Relaxed structures from a DFT study of the aqueous cleavage of the Ge-H bond of GeH(GeH3)2-H (a cluster model of germanium) by H3PO4; 3 further explicit waters

They can include metastable forms and fragments. Learned potentials proposed many of the starting structures.

The reactants' complex (3 Ge, 17 H, 7 O and 1 P atoms, singlet), relaxed in B3LYP-D4 in a continuum of water:
28
pbc="F F F"
Ge 1.381 -2.931 0.976
Ge -0.626 -2.384 -0.295
Ge -2.521 -1.95 1.172
H -0.97 -3.58 -1.214
O -1.781 1.405 0.114
P -0.795 1.9 1.233
O 0.318 0.801 1.433
O -0.081 3.203 0.697
O -1.506 2.155 2.501
O 1.334 2.757 -1.481
O -0.954 1.491 -2.339
O 2.108 0.349 -0.482
H 1.217 -4.308 1.654
H 1.648 -1.886 2.076
H 2.623 -2.996 0.061
H -0.356 -1.177 -1.218
H -3.708 -1.339 0.399
H -2.138 -0.994 2.316
H -2.996 -3.279 1.8
H -1.447 1.405 -0.85
H 0.962 0.629 0.684
H 0.477 3.102 -0.136
H 1.84 1.952 -1.22
H 1.967 3.39 -1.851
H -0.105 1.98 -2.238
H -0.7 0.601 -2.632
H 2.974 0.101 -0.121
H 1.835 -0.399 -1.039

The products' complex (3 Ge, 17 H, 7 O and 1 P atoms, singlet), relaxed in B3LYP-D4 in a continuum of water:
28
pbc="F F F"
Ge -2.019 1.824 0.543
Ge -1.364 -0.526 0.698
Ge -2.864 -2.213 -0.234
H -3.573 -0.124 3.008
O 1.692 -1.154 -2.297
P 0.415 -0.351 -1.851
O 0.221 -0.685 -0.329
O 0.748 1.186 -1.936
O -0.742 -0.692 -2.71
O 2.498 -0.126 1.2
O 3.922 -0.666 -1.062
O 1.981 2.303 0.056
H -0.899 2.726 1.095
H -2.288 2.179 -0.929
H -3.302 2.043 1.364
H -0.768 -0.912 2.064
H -3.761 -2.778 0.883
H -3.747 -1.587 -1.327
H -2.016 -3.347 -0.837
H 2.57 -0.937 -1.829
H 1.663 -0.49 0.835
H 1.24 1.609 -1.15
H 2.564 -0.437 2.115
H -3.635 -0.882 2.973
H 4.341 0.149 -1.377
H 3.584 -0.456 -0.159
H 2.219 1.54 0.633
H 1.321 2.805 0.559

A reactant or product on its own (3 Ge, 9 H, 4 O and 1 P atoms, singlet), relaxed in B3LYP-D4 in a continuum of water:
17
pbc="F F F"
O 0.515 1.519 1.079
P 0.381 2.089 -0.403
O 1.851 2.088 -1.02
O -0.161 3.458 -0.495
O -0.443 0.997 -1.113
Ge -0.752 -0.842 -0.763
Ge 1.441 -1.849 -0.368
Ge -2.361 -0.839 1.073
H 2.288 1.217 -1.052
H 1.009 2.082 1.699
H -1.366 -1.221 -2.124
H 2.506 -1.088 -1.182
H 1.401 -3.321 -0.818
H 1.786 -1.773 1.129
H -3.341 0.333 0.88
H -1.62 -0.682 2.412
H -3.135 -2.17 1.066
